Relaxed structures: Fm-3m Li2O(111) on I41/amd TaBO4(100)

4 cells of Li2O(111) on 1 of TaBO4(100), with [1-21] along [001]; the film is strained by −1.9% and −3.9% in the plane and +1.6% along its normal. The learned potential PET-MAD placed the film on the substrate, for up to three pairs of terminations. DFT then relaxed up to 6 Å on each side of the interface, with the rest of the substrate held and the rest of the film rigid, and the same atoms of each slab alone.

The interface (12 B, 56 Li, 76 O and 12 Ta atoms), relaxed in r2SCAN+rVV10:
156
Lattice="5.4864 0 0 0 6.2031 0 0 0 50.4" pbc="T T F"
O 5.196 0 6.801
O 4.406 3.1 6.8
O 0.998 2.015 7.749
O 0.997 4.185 7.747
O 3.119 1.083 7.752
B 5.465 3.099 7.758
O 3.12 5.117 7.751
B 4.138 6.201 7.759
Ta 2.833 3.101 7.933
Ta 1.284 6.201 7.934
O 4.577 3.1 9.033
O 5.026 6.202 9.033
O 2.346 3.103 9.885
O 1.769 6.202 9.886
Ta 5.477 0 11.001
O 3.693 1.11 11.009
O 0.422 1.991 11.012
B 1.377 3.101 11.006
Ta 4.126 3.101 11.001
O 0.422 4.211 11.011
O 3.693 5.092 11.01
B 2.739 6.202 11.005
O 1.782 0 12.113
O 2.333 3.102 12.113
O 5.076 0 12.993
O 4.526 3.102 12.993
Ta 1.372 0 14.104
B 4.115 0 14.104
O 3.154 1.111 14.104
O 0.961 1.991 14.104
B 0 3.102 14.104
Ta 2.743 3.102 14.104
O 0.961 4.212 14.104
O 3.154 5.093 14.104
O 5.076 0 15.214
O 4.526 3.102 15.214
O 1.782 0 16.095
O 2.333 3.102 16.095
Ta 0 0 17.205
B 2.743 0 17.205
O 3.704 1.111 17.205
O 0.411 1.991 17.205
B 1.372 3.102 17.205
Ta 4.115 3.102 17.205
O 0.411 4.212 17.205
O 3.704 5.093 17.205
O 1.782 0 18.316
O 2.333 3.102 18.316
O 5.076 0 19.196
O 4.526 3.102 19.196
Ta 1.362 0 20.299
B 4.111 0 20.31
O 3.152 1.11 20.302
O 0.959 1.993 20.309
Ta 2.751 3.102 20.302
B 5.484 3.102 20.319
O 0.958 4.211 20.309
O 3.153 5.094 20.302
O 5.063 0 21.425
O 4.528 3.102 21.434
O 1.773 0 22.273
O 2.338 3.102 22.279
B 1.38 3.102 23.343
B 2.718 0.001 23.359
Ta 5.473 0.001 23.437
O 3.693 1.117 23.41
O 0.413 1.978 23.385
O 0.413 4.226 23.385
O 3.692 5.088 23.41
Ta 4.105 3.102 23.47
O 1.819 0.001 24.49
O 2.226 3.102 24.506
Li 1.262 1.616 25.341
Li 1.263 4.588 25.341
O 4.693 3.102 25.417
O 5.038 0.001 25.479
Li 3.013 0.001 25.846
Li 2.98 3.102 26.075
Li 4.427 1.529 26.347
Li 4.427 4.676 26.347
O 2.529 1.545 26.993
O 2.529 4.66 26.993
Li 1.766 0.001 27.653
Li 1.821 3.103 27.778
Li 2.833 1.516 28.905
Li 2.833 4.69 28.905
Li 5.333 0.001 29.175
Li 5.324 3.103 29.193
O 1.756 0.001 29.646
O 1.754 3.103 29.663
O 4.519 1.55 29.788
O 4.519 4.656 29.788
Li 3.544 0.001 30.43
Li 0.907 1.549 30.355
Li 3.532 3.103 30.417
Li 0.907 4.657 30.355
Li 1.772 0.002 31.737
Li 4.515 1.552 31.737
Li 1.772 3.103 31.737
Li 4.515 4.654 31.737
O 3.599 0.001 32.408
O 0.856 1.552 32.408
O 3.599 3.102 32.408
O 0.856 4.653 32.408
Li 5.424 0.001 33.081
Li 2.681 1.552 33.081
Li 5.424 3.103 33.081
Li 2.681 4.653 33.081
Li 3.601 0.002 34.413
Li 0.858 1.552 34.413
Li 3.601 3.103 34.413
Li 0.858 4.654 34.413
O 5.428 0.001 35.084
O 2.684 1.552 35.084
O 5.428 3.102 35.084
O 2.684 4.653 35.084
Li 1.766 0.001 35.758
Li 4.51 1.552 35.758
Li 1.766 3.103 35.758
Li 4.51 4.653 35.758
Li 5.43 0.002 37.09
Li 2.686 1.552 37.09
Li 5.43 3.103 37.09
Li 2.686 4.654 37.09
O 1.77 0.001 37.761
O 4.513 1.552 37.761
O 1.77 3.102 37.761
O 4.513 4.653 37.761
Li 3.595 0.001 38.434
Li 0.852 1.552 38.434
Li 3.595 3.103 38.434
Li 0.852 4.653 38.434
Li 1.777 0 39.746
Li 4.52 1.551 39.746
Li 1.777 3.102 39.746
Li 4.52 4.653 39.746
O 3.606 0 40.403
O 0.863 1.551 40.403
O 3.606 3.102 40.403
O 0.863 4.652 40.403
Li 5.43 0 41.076
Li 2.687 1.55 41.076
Li 5.43 3.101 41.076
Li 2.687 4.652 41.076
Li 3.614 0.002 42.4
Li 0.87 1.552 42.4
Li 3.614 3.103 42.4
Li 0.87 4.654 42.4
O 5.441 0.002 43.071
O 2.697 1.552 43.071
O 5.441 3.103 43.071
O 2.697 4.654 43.071
Li 1.784 0 43.721
Li 4.527 1.551 43.721
Li 1.784 3.102 43.721
Li 4.527 4.653 43.721

The strained slab of Fm-3m Li2O(111) alone (56 Li and 28 O atoms), relaxed in r2SCAN+rVV10:
84
Lattice="5.4864 0 0 0 6.2031 0 0 0 30.72" pbc="T T F"
Li 3.551 0.006 6.694
Li 0.807 1.557 6.694
Li 3.55 3.107 6.694
Li 0.807 4.657 6.694
O 5.382 0.006 7.343
O 2.639 1.556 7.343
O 5.382 3.107 7.343
O 2.639 4.658 7.343
Li 1.723 0.005 8.019
Li 4.466 1.556 8.019
Li 1.723 3.107 8.021
Li 4.466 4.658 8.019
Li 5.391 0.006 9.348
Li 2.647 1.557 9.348
Li 5.39 3.108 9.348
Li 2.648 4.659 9.348
O 1.731 0.007 10.019
O 4.474 1.557 10.019
O 1.731 3.108 10.019
O 4.474 4.659 10.019
Li 3.558 0.007 10.691
Li 0.815 1.557 10.69
Li 3.558 3.108 10.69
Li 0.815 4.659 10.69
Li 1.739 0.008 12.011
Li 4.482 1.559 12.011
Li 1.739 3.109 12.011
Li 4.482 4.66 12.011
O 3.566 0.007 12.682
O 0.823 1.558 12.682
O 3.566 3.108 12.682
O 0.823 4.659 12.682
Li 5.391 0.007 13.355
Li 2.648 1.558 13.355
Li 5.391 3.109 13.355
Li 2.648 4.66 13.355
Li 3.568 0.008 14.687
Li 0.825 1.559 14.687
Li 3.568 3.109 14.687
Li 0.825 4.66 14.687
O 5.395 0.007 15.358
O 2.652 1.558 15.358
O 5.395 3.108 15.358
O 2.652 4.659 15.358
Li 1.734 0.007 16.032
Li 4.477 1.558 16.032
Li 1.734 3.109 16.032
Li 4.477 4.66 16.032
Li 5.397 0.008 17.364
Li 2.654 1.559 17.364
Li 5.397 3.109 17.364
Li 2.654 4.66 17.364
O 1.737 0.007 18.035
O 4.48 1.558 18.035
O 1.737 3.108 18.035
O 4.48 4.659 18.035
Li 3.562 0.007 18.708
Li 0.819 1.558 18.708
Li 3.562 3.109 18.708
Li 0.819 4.66 18.708
Li 1.744 0.007 20.02
Li 4.487 1.557 20.02
Li 1.744 3.108 20.02
Li 4.487 4.659 20.02
O 3.573 0.006 20.677
O 0.83 1.557 20.677
O 3.573 3.108 20.677
O 0.83 4.659 20.677
Li 5.397 0.006 21.351
Li 2.654 1.557 21.351
Li 5.397 3.107 21.351
Li 2.654 4.658 21.351
Li 3.581 0.008 22.674
Li 0.838 1.559 22.674
Li 3.581 3.11 22.674
Li 0.838 4.66 22.674
O 5.408 0.008 23.345
O 2.665 1.559 23.345
O 5.408 3.109 23.345
O 2.665 4.66 23.345
Li 1.751 0.007 23.995
Li 4.494 1.558 23.995
Li 1.751 3.108 23.995
Li 4.494 4.659 23.995
